Relaxed structures: Pm-3n V3Sn(100) on F-43m BP(100)

4 cells of V3Sn(100) on 10 of BP(100), with [001] along [02-1]; the film is strained by +2.7% and +2.7% in the plane and −2.1% along its normal. The learned potential PET-MAD placed the film on the substrate, for up to three pairs of terminations. DFT then relaxed up to 6 Å on each side of the interface, with the rest of the substrate held and the rest of the film rigid, and the same atoms of each slab alone.

The interface (100 B, 100 P, 20 Sn and 60 V atoms), relaxed in r2SCAN+rVV10:
280
Lattice="-3.201 9.6031 0 -9.6031 -3.201 0 0 0 48" pbc="T T F"
B -6.408 -0.004 7.35
B -9.609 3.197 7.35
B -3.207 3.197 7.35
B -6.408 6.398 7.35
B -3.207 9.599 7.35
P -6.4 -1.749 7.627
P -9.604 -1.46 7.625
P -9.601 1.452 7.627
P -3.199 1.452 7.627
P -6.403 1.741 7.625
P -6.4 4.653 7.627
P -9.604 4.942 7.625
P -3.202 4.942 7.625
P -3.199 7.854 7.627
P -6.403 8.143 7.625
B -8.003 -1.602 8.821
B -4.799 -1.599 8.823
B -8 1.602 8.823
B -4.802 1.599 8.821
B -1.598 1.602 8.823
B -11.201 4.803 8.823
B -8.003 4.8 8.821
B -4.799 4.803 8.823
B -1.601 4.8 8.821
B -4.802 8.001 8.821
P -8.004 0 9.965
P -4.797 0 9.966
P -1.602 0 9.965
P -11.205 3.201 9.965
P -7.998 3.201 9.966
P -4.803 3.201 9.965
P -1.596 3.201 9.966
P -11.199 6.402 9.966
P -8.004 6.402 9.965
P -4.797 6.402 9.966
B -9.602 0.001 11.091
B -6.402 0 11.091
B -3.2 0.001 11.091
B 0 0 11.091
B -9.603 3.201 11.091
B -6.401 3.202 11.091
B -3.201 3.201 11.091
B -9.602 6.403 11.091
B -6.402 6.402 11.091
B -3.2 6.403 11.091
P -9.603 -1.6 12.222
P -6.402 -1.6 12.222
P -9.603 1.601 12.222
P -6.402 1.6 12.222
P -3.201 1.601 12.222
P -9.603 4.802 12.222
P -6.402 4.802 12.222
P -3.201 4.802 12.222
P -6.402 8.003 12.222
P -3.201 8.003 12.222
B -8.003 -1.6 13.353
B -4.802 -1.601 13.353
B -8.003 1.6 13.353
B -4.802 1.601 13.353
B -1.601 1.6 13.353
B -11.204 4.802 13.353
B -8.003 4.802 13.353
B -4.802 4.802 13.353
B -1.6 4.802 13.353
B -4.802 8.003 13.353
P -8.003 0 14.485
P -4.802 0 14.485
P -1.6 0 14.485
P -11.204 3.201 14.485
P -8.003 3.201 14.485
P -4.802 3.201 14.485
P -1.601 3.201 14.485
P -11.204 6.402 14.485
P -8.003 6.402 14.485
P -4.802 6.402 14.485
B -9.603 0 15.617
B -6.402 0 15.617
B -3.201 0 15.617
B 0 0 15.617
B -9.603 3.201 15.617
B -6.402 3.201 15.617
B -3.201 3.201 15.617
B -9.603 6.402 15.617
B -6.402 6.402 15.617
B -3.201 6.402 15.617
P -9.603 -1.6 16.749
P -6.402 -1.6 16.749
P -9.603 1.601 16.749
P -6.402 1.6 16.749
P -3.201 1.601 16.749
P -9.603 4.802 16.749
P -6.402 4.802 16.749
P -3.201 4.802 16.749
P -6.402 8.003 16.749
P -3.201 8.003 16.749
B -8.003 -1.6 17.88
B -4.802 -1.601 17.88
B -8.003 1.6 17.88
B -4.802 1.601 17.88
B -1.601 1.6 17.88
B -11.204 4.802 17.88
B -8.003 4.802 17.88
B -4.802 4.802 17.88
B -1.6 4.802 17.88
B -4.802 8.003 17.88
P -8.003 0 19.012
P -4.802 0 19.012
P -1.6 0 19.012
P -11.204 3.201 19.012
P -8.003 3.201 19.012
P -4.802 3.201 19.012
P -1.601 3.201 19.012
P -11.204 6.402 19.012
P -8.003 6.402 19.012
P -4.802 6.402 19.012
B -9.603 0 20.144
B -6.402 0 20.144
B -3.201 0 20.144
B 0 0 20.144
B -9.603 3.201 20.144
B -6.402 3.201 20.144
B -3.201 3.201 20.144
B -9.603 6.402 20.144
B -6.402 6.402 20.144
B -3.201 6.402 20.144
P -9.603 -1.6 21.276
P -6.402 -1.6 21.276
P -9.603 1.601 21.276
P -6.402 1.6 21.276
P -3.201 1.601 21.276
P -9.603 4.802 21.276
P -6.402 4.802 21.276
P -3.201 4.802 21.276
P -6.402 8.003 21.276
P -3.201 8.003 21.276
B -8.003 -1.6 22.407
B -4.802 -1.601 22.407
B -8.003 1.6 22.407
B -4.802 1.601 22.407
B -1.601 1.6 22.407
B -11.204 4.802 22.407
B -8.003 4.802 22.407
B -4.802 4.802 22.407
B -1.6 4.802 22.407
B -4.802 8.003 22.407
P -4.801 -0.011 23.542
P -1.609 0 23.542
P -11.193 3.196 23.536
P -4.818 3.201 23.529
P -1.593 3.205 23.528
P -11.196 6.407 23.546
P -8.018 6.396 23.547
P -4.812 6.407 23.531
P -7.99 0.006 23.553
P -8.008 3.205 23.553
B -0.004 0.004 24.649
B -3.212 3.204 24.617
B -3.203 6.403 24.627
B -9.598 0.026 24.675
B -6.377 -0.02 24.697
B -3.219 -0.004 24.689
B -9.602 3.214 24.703
B -6.41 3.195 24.692
B -9.602 6.401 24.716
B -6.422 6.395 24.671
P -3.216 4.793 25.724
P -9.589 -1.585 25.766
P -9.594 1.62 25.846
P -6.371 1.575 25.823
P -3.234 1.642 25.771
P -6.412 4.81 25.817
P -6.418 7.975 25.826
P -3.187 7.992 25.752
P -6.393 -1.609 25.881
P -9.652 4.806 25.868
B -1.621 1.616 26.822
B -4.78 4.818 26.915
B -1.657 4.9 26.881
B -4.768 7.909 26.857
B -8.04 -1.626 26.964
B -7.947 1.493 26.976
B -4.782 1.678 26.989
B -11.3 4.752 27.016
B -8.019 4.787 26.953
B -4.775 -1.579 27.068
P -1.599 -0.065 27.802
B -11.463 3.212 27.753
P -1.584 3.237 27.941
P -7.809 3.11 27.958
P -4.684 6.376 28.08
P -7.932 -0.091 28.178
P -4.609 0.161 28.174
P -4.828 3.302 28.179
P -11.365 6.428 28.164
P -7.961 6.371 28.221
V -2.964 4.893 28.949
B -9.705 -0.002 29.096
B -2.909 0.145 29.101
B -9.711 6.412 29.195
B -6.458 3.609 29.325
V -8.642 4.365 29.538
V -6.115 -0.88 29.636
V -0.756 0.91 29.631
P -10.896 3.244 29.597
V -5.732 5.883 30.186
V -4.683 3.682 30.592
V -8.497 -0.335 30.67
V -3.886 1.006 30.655
Sn -6.625 1.658 30.748
V -11.215 6.922 30.721
Sn -3.567 8.017 30.731
V -9.484 1.937 30.875
Sn -1.929 3.082 30.893
V -6.246 8.447 30.95
Sn -8.266 6.623 31.124
V -10.351 4.776 31.153
V -7.551 4.061 31.693
V -2.541 5.622 31.666
V -5.863 -0.606 32.002
V -1.051 0.78 32.016
Sn -5.101 4.978 33.015
Sn -8.282 -1.473 33.201
V -10.261 0.543 33.224
V -7.896 1.315 33.161
V -5.487 2.163 33.204
V -11.881 5.31 33.199
V -4.717 7.795 33.243
Sn -3.49 0.199 33.25
V -3.175 2.986 33.283
Sn -9.857 3.273 33.262
V -9.602 6.062 33.359
V -6.962 7.025 33.375
V -2.7 5.667 34.325
V -1.062 0.902 34.432
V -7.446 4.109 34.37
V -5.871 -0.693 34.451
V -8.686 -0.242 35.618
V -3.884 1.359 35.618
Sn -6.67 1.712 35.621
V -9.458 2.064 35.62
Sn -1.868 3.312 35.621
V -4.656 3.665 35.62
V -10.286 4.56 35.618
V -5.485 6.16 35.618
Sn -8.27 6.513 35.621
V -11.058 6.866 35.62
Sn -3.469 8.114 35.621
V -6.257 8.466 35.62
V -5.875 -0.691 36.874
V -1.073 0.909 36.874
V -7.476 4.11 36.874
V -2.674 5.711 36.874
Sn -8.276 -1.485 37.992
Sn -3.475 0.116 37.992
V -7.869 1.318 38.049
V -3.068 2.918 38.049
Sn -9.877 3.317 37.992
Sn -5.075 4.917 37.992
V -9.47 6.119 38.049
V -4.668 7.72 38.049
V -10.287 0.512 38.057
V -5.485 2.112 38.057
V -11.887 5.313 38.057
V -7.086 6.914 38.057
V -5.876 -0.688 39.219
V -1.075 0.913 39.219
V -7.477 4.114 39.219
V -2.675 5.714 39.219
V -8.77 -0.048 40.218
V -3.969 1.552 40.218
V -9.415 1.863 40.212
V -4.614 3.464 40.212
V -10.371 4.753 40.218
V -5.569 6.354 40.218
V -11.016 6.665 40.212
V -6.214 8.265 40.212
Sn -6.692 1.711 40.685
Sn -1.89 3.311 40.685
Sn -8.292 6.512 40.685
Sn -3.491 8.113 40.685

The strained slab of Pm-3n V3Sn(100) alone (20 Sn and 60 V atoms), relaxed in r2SCAN+rVV10:
80
Lattice="-3.201 9.6031 0 -9.6031 -3.201 0 0 0 24" pbc="T T F"
V -9.644 -1.906 6.496
V -7.022 -1.032 6.497
V -6.445 4.496 6.496
V -3.82 5.371 6.497
Sn -6.732 1.732 7.25
Sn -1.931 3.333 7.25
Sn -8.333 6.534 7.25
Sn -3.532 8.134 7.25
V -3.224 -0.791 7.574
V -3.839 1.055 7.575
V -9.626 2.411 7.572
V -10.24 4.255 7.573
V -8.776 -0.14 7.789
V -4.689 3.605 7.789
V -5.575 6.262 7.789
V -11.091 6.806 7.788
V -1.075 0.95 8.65
V -7.476 4.152 8.65
V -5.989 -0.687 8.651
V -2.789 5.714 8.651
V -10.334 0.507 9.916
V -7.917 1.312 9.917
V -5.546 2.15 9.915
V -3.131 2.955 9.916
V -11.949 5.351 9.915
V -9.532 6.157 9.917
V -7.133 6.909 9.916
V -4.717 7.715 9.917
Sn -8.335 -1.47 10.056
Sn -3.533 0.13 10.062
Sn -9.935 3.331 10.062
Sn -5.133 4.932 10.057
V -5.957 -0.676 11.161
V -1.111 0.94 11.162
V -7.513 4.141 11.162
V -2.756 5.726 11.161
V -8.744 -0.22 12.381
V -3.942 1.381 12.381
Sn -6.728 1.734 12.384
V -9.515 2.086 12.382
Sn -1.926 3.334 12.384
V -4.714 3.687 12.382
V -10.344 4.582 12.381
V -5.543 6.182 12.381
Sn -8.328 6.536 12.384
V -11.116 6.888 12.382
Sn -3.527 8.136 12.384
V -6.314 8.488 12.382
V -5.933 -0.669 13.636
V -1.131 0.931 13.636
V -7.533 4.133 13.636
V -2.732 5.733 13.636
Sn -8.334 -1.463 14.755
Sn -3.532 0.138 14.755
V -10.344 0.534 14.82
V -7.927 1.34 14.811
V -5.543 2.135 14.82
V -3.125 2.941 14.811
Sn -9.935 3.339 14.755
Sn -5.133 4.939 14.755
V -11.945 5.335 14.82
V -9.527 6.142 14.811
V -7.143 6.936 14.82
V -4.726 7.742 14.811
V -5.934 -0.666 15.982
V -1.133 0.935 15.982
V -7.535 4.136 15.982
V -2.733 5.736 15.982
V -8.828 -0.026 16.98
V -4.027 1.574 16.98
V -9.473 1.885 16.975
V -4.671 3.486 16.975
V -10.429 4.775 16.98
V -5.627 6.376 16.98
V -11.073 6.687 16.975
V -6.272 8.287 16.975
Sn -6.75 1.733 17.448
Sn -1.948 3.333 17.448
Sn -8.35 6.534 17.448
Sn -3.549 8.135 17.448

The interface (100 B, 100 P, 20 Sn and 60 V atoms), relaxed in r2SCAN+rVV10:
280
Lattice="-3.201 9.6031 0 -9.6031 -3.201 0 0 0 48" pbc="T T F"
P -6.401 -1.608 6.76
P -9.602 1.593 6.76
P -3.2 1.593 6.76
P -6.401 4.794 6.76
P -3.2 7.995 6.76
B -7.53 -1.601 8.23
B -5.274 -1.599 8.233
B -10.731 1.6 8.23
B -8.474 1.602 8.233
B -4.329 1.6 8.23
B -2.072 1.602 8.233
B -11.676 4.803 8.233
B -7.53 4.801 8.23
B -5.274 4.803 8.233
B -4.329 8.002 8.23
P -8.001 0 9.207
P -4.801 0 9.209
P -1.599 0 9.207
P -11.202 3.201 9.207
P -8.002 3.201 9.209
P -4.8 3.201 9.207
P -1.599 3.201 9.209
P -11.203 6.402 9.209
P -8.001 6.402 9.207
P -4.801 6.402 9.209
B -9.602 -3.157 10.363
B -9.602 -0.045 10.364
B -6.401 0.044 10.363
B -3.2 -0.045 10.364
B -9.602 3.245 10.363
B -6.401 3.156 10.364
B -3.2 3.245 10.363
B -9.602 6.357 10.364
B -6.401 6.446 10.363
B -3.2 6.357 10.364
P -9.603 -1.602 11.514
P -6.401 -1.601 11.476
P -9.602 1.6 11.476
P -6.402 1.6 11.514
P -3.2 1.6 11.476
P -9.603 4.8 11.514
P -6.401 4.801 11.476
P -3.201 4.8 11.514
P -6.402 8.001 11.514
P -3.2 8.002 11.476
B -8.003 -1.6 12.626
B -4.802 -1.601 12.626
B -8.003 1.6 12.626
B -4.802 1.601 12.626
B -1.601 1.6 12.626
B -11.204 4.802 12.626
B -8.003 4.802 12.626
B -4.802 4.802 12.626
B -1.6 4.802 12.626
B -4.802 8.003 12.626
P -8.003 0 13.758
P -4.802 0 13.758
P -1.6 0 13.758
P -11.204 3.201 13.758
P -8.003 3.201 13.758
P -4.802 3.201 13.758
P -1.601 3.201 13.758
P -11.204 6.402 13.758
P -8.003 6.402 13.758
P -4.802 6.402 13.758
B -9.603 0 14.89
B -6.402 0 14.89
B -3.201 0 14.89
B 0 0 14.89
B -9.603 3.201 14.89
B -6.402 3.201 14.89
B -3.201 3.201 14.89
B -9.603 6.402 14.89
B -6.402 6.402 14.89
B -3.201 6.402 14.89
P -9.603 -1.6 16.022
P -6.402 -1.6 16.022
P -9.603 1.601 16.022
P -6.402 1.6 16.022
P -3.201 1.601 16.022
P -9.603 4.802 16.022
P -6.402 4.802 16.022
P -3.201 4.802 16.022
P -6.402 8.003 16.022
P -3.201 8.003 16.022
B -8.003 -1.6 17.154
B -4.802 -1.601 17.154
B -8.003 1.6 17.154
B -4.802 1.601 17.154
B -1.601 1.6 17.154
B -11.204 4.802 17.154
B -8.003 4.802 17.154
B -4.802 4.802 17.154
B -1.6 4.802 17.154
B -4.802 8.003 17.154
P -8.003 0 18.285
P -4.802 0 18.285
P -1.6 0 18.285
P -11.204 3.201 18.285
P -8.003 3.201 18.285
P -4.802 3.201 18.285
P -1.601 3.201 18.285
P -11.204 6.402 18.285
P -8.003 6.402 18.285
P -4.802 6.402 18.285
B -9.603 0 19.417
B -6.402 0 19.417
B -3.201 0 19.417
B 0 0 19.417
B -9.603 3.201 19.417
B -6.402 3.201 19.417
B -3.201 3.201 19.417
B -9.603 6.402 19.417
B -6.402 6.402 19.417
B -3.201 6.402 19.417
P -9.603 -1.6 20.549
P -6.402 -1.6 20.549
P -9.603 1.601 20.549
P -6.402 1.6 20.549
P -3.201 1.601 20.549
P -9.603 4.802 20.549
P -6.402 4.802 20.549
P -3.201 4.802 20.549
P -6.402 8.003 20.549
P -3.201 8.003 20.549
B -8.003 -1.6 21.68
B -4.802 -1.601 21.68
B -8.003 1.6 21.68
B -4.802 1.601 21.68
B -1.601 1.6 21.68
B -11.204 4.802 21.68
B -8.003 4.802 21.68
B -4.802 4.802 21.68
B -1.6 4.802 21.68
B -4.802 8.003 21.68
P -8.003 0 22.812
P -4.802 0 22.812
P -1.6 0 22.812
P -11.204 3.201 22.812
P -8.003 3.201 22.812
P -4.802 3.201 22.812
P -1.601 3.201 22.812
P -11.204 6.402 22.812
P -8.003 6.402 22.812
P -4.802 6.402 22.812
B -9.6 -3.192 23.921
B -3.214 0.017 23.94
B -9.608 6.389 23.918
B -6.396 6.398 23.923
B -3.195 6.373 23.937
B -9.598 -0.002 23.971
B -6.42 0.017 23.952
B -9.589 3.194 23.953
B -6.399 3.202 23.951
B -3.203 3.215 23.98
P -6.461 -1.619 25.022
P -6.426 7.999 25.017
P -3.167 7.991 24.986
P -9.616 -1.619 25.101
P -9.592 1.606 25.129
P -6.424 1.624 25.125
P -3.233 1.612 25.114
P -9.557 4.803 25.062
P -6.361 4.811 25.074
P -3.198 4.813 25.171
B -4.766 8.015 26.038
B -4.886 -1.612 26.087
B -11.184 4.773 26.107
B -8.007 -1.669 26.244
B -1.627 1.584 26.228
B -7.918 4.82 26.195
B -11.159 1.633 26.314
B -8.014 1.63 26.308
B -4.841 1.637 26.28
B -4.834 4.825 26.318
P -1.57 -0.085 27.243
P -4.867 -0.053 27.255
P -11.197 6.252 27.347
P -7.978 6.464 27.306
P -4.78 6.553 27.312
P -8.02 -0.056 27.371
P -1.607 3.17 27.401
P -11.139 3.312 27.398
P -7.979 3.297 27.436
P -4.88 3.219 27.535
B -3.218 -0.579 28.021
B -6.404 7.227 28.208
B -9.547 5.703 28.315
B -9.547 3.887 28.405
B -3.169 6.767 28.359
B -3.227 9.26 28.381
B -6.305 -0.407 28.474
B -9.621 -0.283 28.498
B -3.255 3.38 28.536
B -6.489 3.294 28.704
P -9.521 -1.991 29.553
P -3.192 5.095 29.57
P -6.73 8.422 29.743
V -7.813 -0.174 29.754
V -9.055 7.308 29.767
V -1.764 3.096 29.944
P -7.172 2 30.015
P -8.828 4.933 30.067
V -4.364 7.235 30.077
V -6.808 3.952 31.149
V -9.188 2.974 31.198
Sn -4.509 2.061 31.26
Sn -11.451 4.898 31.334
V -7.691 -1.835 31.444
V -5.187 -0.782 31.506
V -4.477 4.885 31.505
V -1.95 5.293 31.531
V -2.725 -0.094 31.607
Sn -6.556 6.615 31.645
V -0.512 0.705 31.706
Sn -9.483 0.303 31.783
V -7.006 1.197 32.352
V -9.015 5.892 32.394
V -4.157 7.494 32.606
V -2.264 2.65 32.666
Sn -8.029 3.508 33.715
V -4.457 0.691 33.76
V -5.254 3.07 33.795
V -10.805 3.863 33.831
V -11.634 6.241 33.792
Sn -6.48 -1.283 33.852
Sn -3.232 5.053 33.894
V -5.974 5.401 33.925
V -6.896 7.965 33.916
V -9.291 -1.121 34.005
Sn -1.677 0.219 33.996
V -10.088 1.605 33.972
V -7.242 1.141 35.022
V -8.888 5.88 34.976
V -2.442 2.654 35.087
V -4.053 7.423 35.1
V -7.7 -1.751 36.266
V -5.207 -0.917 36.267
V -2.898 -0.151 36.266
Sn -9.654 0.265 36.269
V -0.405 0.683 36.267
Sn -4.852 1.866 36.269
V -9.3 3.05 36.266
V -6.807 3.884 36.267
V -4.499 4.651 36.266
Sn -11.254 5.067 36.269
V -2.006 5.485 36.267
Sn -6.453 6.667 36.269
V -7.254 1.071 37.522
V -2.453 2.671 37.522
V -8.855 5.872 37.522
V -4.053 7.473 37.522
Sn -6.46 -1.333 38.64
Sn -1.658 0.267 38.64
Sn -8.06 3.468 38.64
Sn -3.259 5.069 38.64
V -9.263 -0.923 38.705
V -4.462 0.677 38.705
V -10.058 1.461 38.697
V -5.257 3.061 38.697
V -10.864 3.878 38.705
V -6.062 5.479 38.705
V -11.659 6.262 38.697
V -6.857 7.863 38.697
V -7.258 1.07 39.867
V -2.456 2.671 39.867
V -8.858 5.872 39.867
V -4.057 7.472 39.867
V -9.822 -2.431 40.86
V -7.906 -1.8 40.865
V -5.02 -0.83 40.86
V -3.104 -0.2 40.865
V -11.422 2.371 40.86
V -9.506 3.002 40.865
V -6.621 3.971 40.86
V -4.704 4.602 40.865
Sn -9.666 0.283 41.333
Sn -4.865 1.884 41.333
Sn -11.267 5.085 41.333
Sn -6.465 6.685 41.333

The interface (100 B, 100 P, 20 Sn and 60 V atoms), relaxed in r2SCAN+rVV10:
280
Lattice="-3.201 9.6031 0 -9.6031 -3.201 0 0 0 48" pbc="T T F"
B -6.408 -0.004 7.277
B -9.609 3.197 7.277
B -3.207 3.197 7.277
B -6.408 6.398 7.277
B -3.207 9.599 7.277
P -6.4 -1.749 7.555
P -9.604 -1.46 7.552
P -9.601 1.452 7.555
P -3.199 1.452 7.555
P -6.403 1.741 7.552
P -6.4 4.653 7.555
P -9.604 4.942 7.552
P -3.202 4.942 7.552
P -3.199 7.854 7.555
P -6.403 8.143 7.552
B -8.003 -1.602 8.748
B -4.802 1.599 8.748
B -8.003 4.8 8.748
B -1.601 4.8 8.748
B -4.802 8.001 8.748
B -4.799 -1.599 8.751
B -8 1.602 8.751
B -1.598 1.602 8.751
B -11.201 4.803 8.751
B -4.799 4.803 8.751
P -8.004 0 9.892
P -4.797 0 9.894
P -1.602 0 9.892
P -11.205 3.201 9.892
P -7.998 3.201 9.894
P -4.803 3.201 9.892
P -1.596 3.201 9.894
P -11.199 6.402 9.894
P -8.004 6.402 9.892
P -4.797 6.402 9.894
B -9.602 0.001 11.019
B -6.402 0 11.018
B -3.2 0.001 11.019
B 0 0 11.018
B -9.603 3.201 11.018
B -6.401 3.202 11.019
B -3.201 3.201 11.018
B -9.602 6.403 11.019
B -6.402 6.402 11.018
B -3.2 6.403 11.019
P -9.603 -1.6 12.149
P -6.402 -1.6 12.149
P -9.603 1.601 12.149
P -6.402 1.6 12.149
P -3.201 1.601 12.149
P -9.603 4.802 12.149
P -6.402 4.802 12.149
P -3.201 4.802 12.149
P -6.402 8.003 12.149
P -3.201 8.003 12.149
B -8.003 -1.6 13.281
B -4.802 -1.601 13.281
B -8.003 1.6 13.281
B -4.802 1.601 13.281
B -1.601 1.6 13.281
B -11.204 4.802 13.281
B -8.003 4.802 13.281
B -4.802 4.802 13.281
B -1.6 4.802 13.281
B -4.802 8.003 13.281
P -8.003 0 14.412
P -4.802 0 14.412
P -1.6 0 14.412
P -11.204 3.201 14.412
P -8.003 3.201 14.412
P -4.802 3.201 14.412
P -1.601 3.201 14.412
P -11.204 6.402 14.412
P -8.003 6.402 14.412
P -4.802 6.402 14.412
B -9.603 0 15.544
B -6.402 0 15.544
B -3.201 0 15.544
B 0 0 15.544
B -9.603 3.201 15.544
B -6.402 3.201 15.544
B -3.201 3.201 15.544
B -9.603 6.402 15.544
B -6.402 6.402 15.544
B -3.201 6.402 15.544
P -9.603 -1.6 16.676
P -6.402 -1.6 16.676
P -9.603 1.601 16.676
P -6.402 1.6 16.676
P -3.201 1.601 16.676
P -9.603 4.802 16.676
P -6.402 4.802 16.676
P -3.201 4.802 16.676
P -6.402 8.003 16.676
P -3.201 8.003 16.676
B -8.003 -1.6 17.808
B -4.802 -1.601 17.808
B -8.003 1.6 17.808
B -4.802 1.601 17.808
B -1.601 1.6 17.808
B -11.204 4.802 17.808
B -8.003 4.802 17.808
B -4.802 4.802 17.808
B -1.6 4.802 17.808
B -4.802 8.003 17.808
P -8.003 0 18.939
P -4.802 0 18.939
P -1.6 0 18.939
P -11.204 3.201 18.939
P -8.003 3.201 18.939
P -4.802 3.201 18.939
P -1.601 3.201 18.939
P -11.204 6.402 18.939
P -8.003 6.402 18.939
P -4.802 6.402 18.939
B -9.603 0 20.071
B -6.402 0 20.071
B -3.201 0 20.071
B 0 0 20.071
B -9.603 3.201 20.071
B -6.402 3.201 20.071
B -3.201 3.201 20.071
B -9.603 6.402 20.071
B -6.402 6.402 20.071
B -3.201 6.402 20.071
P -9.603 -1.6 21.203
P -6.402 -1.6 21.203
P -9.603 1.601 21.203
P -6.402 1.6 21.203
P -3.201 1.601 21.203
P -9.603 4.802 21.203
P -6.402 4.802 21.203
P -3.201 4.802 21.203
P -6.402 8.003 21.203
P -3.201 8.003 21.203
B -8.003 -1.6 22.335
B -4.802 -1.601 22.335
B -8.003 1.6 22.335
B -4.802 1.601 22.335
B -1.601 1.6 22.335
B -11.204 4.802 22.335
B -8.003 4.802 22.335
B -4.802 4.802 22.335
B -1.6 4.802 22.335
B -4.802 8.003 22.335
P -8.008 0.002 23.465
P -4.798 0.006 23.469
P -1.607 0.003 23.469
P -11.198 3.198 23.48
P -8.005 3.201 23.476
P -4.805 3.195 23.478
P -1.616 3.195 23.465
P -11.217 6.403 23.457
P -7.991 6.402 23.453
P -4.781 6.402 23.473
B -9.623 -0.014 24.583
B -6.401 0.02 24.589
B -3.199 0.013 24.615
B -0.014 0.003 24.605
B -9.602 3.196 24.622
B -6.409 3.2 24.612
B -3.208 3.19 24.622
B -9.606 6.396 24.55
B -6.38 6.412 24.582
B -3.176 6.4 24.637
P -6.406 -1.614 25.645
P -9.652 -1.597 25.737
P -9.62 1.556 25.729
P -9.599 4.837 25.727
P -6.387 4.819 25.713
P -6.358 8.007 25.717
P -6.425 1.607 25.774
P -3.232 1.603 25.792
P -3.191 4.775 25.768
P -3.158 8.027 25.768
B -8.004 7.998 26.735
B -7.995 -1.637 26.75
B -7.983 4.825 26.822
B -8.053 1.527 26.887
B -11.168 1.57 26.902
B -4.816 4.814 26.869
B -11.138 4.853 26.944
B -4.746 8.029 26.9
B -4.846 1.644 26.956
B -1.659 1.629 26.96
P -4.883 -0.078 27.913
P -8.137 3.199 27.893
P -7.973 6.455 27.912
P -8.057 -0.168 27.985
P -11.168 3.195 27.968
P -4.625 6.402 27.98
P -1.517 0.01 28.099
P -4.888 3.305 28.137
P -11.184 6.541 28.081
P -1.709 3.231 28.191
B -3.284 -0.172 28.825
B -9.631 -0.611 29.032
B -6.632 3.17 28.956
B -3.103 6.194 29.108
B -9.332 6.739 29.13
V -9.504 -2.712 30.02
V -3.235 4.225 30.03
V -7.334 -1.5 30.148
Sn -5.981 6.468 30.069
V -4.757 -0.971 30.169
V -10.904 2.462 30.197
V -8.359 3.546 30.218
Sn -8.627 0.949 30.426
Sn -3.765 1.646 30.447
Sn -10.665 5.133 30.383
V -2.135 -0.445 30.463
V -5.618 3.739 30.56
V -1.2 2.629 30.861
V -3.412 7.334 31.261
V -8.34 5.92 31.405
V -6.223 1.206 31.459
V -6.156 7.812 32.541
Sn -5.812 -1.286 32.622
V -8.599 -0.873 32.616
Sn -2.45 4.987 32.591
V -5.207 5.468 32.625
Sn -0.88 0.259 32.656
V -4.521 3.066 32.695
Sn -7.308 3.572 32.684
V -10.128 3.867 32.678
V -10.931 6.382 32.737
V -3.727 0.454 32.804
V -9.298 1.622 32.831
V -8.149 5.949 33.844
V -3.277 7.418 33.8
V -6.5 1.117 33.855
V -1.658 2.64 33.89
V -9.253 -2.51 35.063
V -6.942 -1.742 35.062
V -4.451 -0.91 35.063
V -2.14 -0.142 35.062
Sn -8.897 0.275 35.06
Sn -4.096 1.876 35.06
V -10.854 2.291 35.063
V -8.542 3.059 35.062
V -6.052 3.892 35.063
V -3.741 4.66 35.062
Sn -10.498 5.077 35.06
Sn -5.696 6.677 35.06
V -6.496 1.072 36.248
V -1.695 2.672 36.248
V -8.097 5.873 36.248
V -3.295 7.474 36.248
Sn -5.698 -1.331 37.38
Sn -0.896 0.27 37.38
Sn -7.298 3.47 37.38
Sn -2.497 5.071 37.38
V -8.479 -0.991 37.51
V -3.678 0.61 37.51
V -9.318 1.528 37.514
V -4.516 3.128 37.514
V -10.08 3.811 37.51
V -5.278 5.411 37.51
V -10.918 6.329 37.514
V -6.117 7.93 37.514
V -6.489 1.07 38.739
V -1.688 2.671 38.739
V -8.09 5.872 38.739
V -3.288 7.472 38.739
V -9.317 -2.538 39.72
V -6.863 -1.723 39.732
V -4.515 -0.938 39.72
V -2.061 -0.122 39.732
V -10.917 2.263 39.72
V -8.463 3.079 39.732
V -6.116 3.864 39.72
V -3.662 4.679 39.732
Sn -8.891 0.268 40.015
Sn -4.09 1.869 40.015
Sn -10.492 5.07 40.015
Sn -5.69 6.67 40.015
V -6.494 1.073 40.774
V -1.693 2.673 40.774
V -8.095 5.875 40.774
V -3.293 7.475 40.774

The strained slab of Pm-3n V3Sn(100) alone (20 Sn and 60 V atoms), relaxed in r2SCAN+rVV10:
80
Lattice="-3.201 9.6031 0 -9.6031 -3.201 0 0 0 24" pbc="T T F"
Sn -8.934 0.229 6.566
Sn -4.128 1.82 6.561
Sn -10.309 5.062 6.562
Sn -5.504 6.652 6.568
V -8.938 -2.506 7.056
V -7.105 -1.806 7.056
V -4.13 -0.917 7.056
V -2.3 -0.213 7.055
V -10.606 2.368 7.072
V -8.642 2.921 7.077
V -5.796 3.958 7.077
V -3.833 4.514 7.073
V -6.531 1.024 7.99
V -1.73 2.614 7.993
V -7.907 5.862 7.992
V -3.1 7.461 7.994
V -8.415 -0.928 9.184
V -3.608 0.67 9.185
V -9.201 1.436 9.193
V -4.404 3.031 9.188
V -10.039 3.847 9.188
V -5.236 5.443 9.193
V -10.828 6.21 9.187
V -6.028 7.806 9.185
Sn -5.62 -1.359 9.283
Sn -0.816 0.235 9.283
Sn -7.221 3.442 9.306
Sn -2.417 5.036 9.306
V -6.429 1.036 10.429
V -1.625 2.63 10.432
V -8.01 5.847 10.429
V -3.208 7.444 10.432
V -9.175 -2.546 11.66
V -6.864 -1.778 11.66
V -4.374 -0.946 11.66
V -2.062 -0.177 11.66
Sn -8.819 0.239 11.658
Sn -4.018 1.84 11.658
V -10.776 2.255 11.66
V -8.465 3.024 11.66
V -5.974 3.856 11.66
V -3.663 4.624 11.66
Sn -10.42 5.041 11.658
Sn -5.618 6.641 11.658
V -6.419 1.036 12.846
V -1.617 2.636 12.846
V -8.019 5.837 12.846
V -3.218 7.438 12.846
Sn -5.62 -1.367 13.977
Sn -0.818 0.234 13.977
Sn -7.22 3.435 13.977
Sn -2.419 5.035 13.977
V -8.402 -1.026 14.108
V -3.6 0.574 14.108
V -9.24 1.492 14.111
V -4.439 3.093 14.111
V -10.002 3.775 14.108
V -5.201 5.375 14.108
V -10.841 6.294 14.111
V -6.039 7.894 14.111
V -6.412 1.034 15.336
V -1.61 2.635 15.336
V -8.012 5.836 15.336
V -3.211 7.436 15.336
V -9.239 -2.574 16.318
V -6.785 -1.758 16.33
V -4.438 -0.974 16.318
V -1.983 -0.158 16.33
V -10.84 2.228 16.318
V -8.386 3.043 16.33
V -6.038 3.828 16.318
V -3.584 4.644 16.33
Sn -8.814 0.233 16.612
Sn -4.012 1.833 16.612
Sn -10.414 5.034 16.612
Sn -5.613 6.635 16.612
V -6.417 1.037 17.371
V -1.615 2.638 17.371
V -8.017 5.839 17.371
V -3.216 7.439 17.371
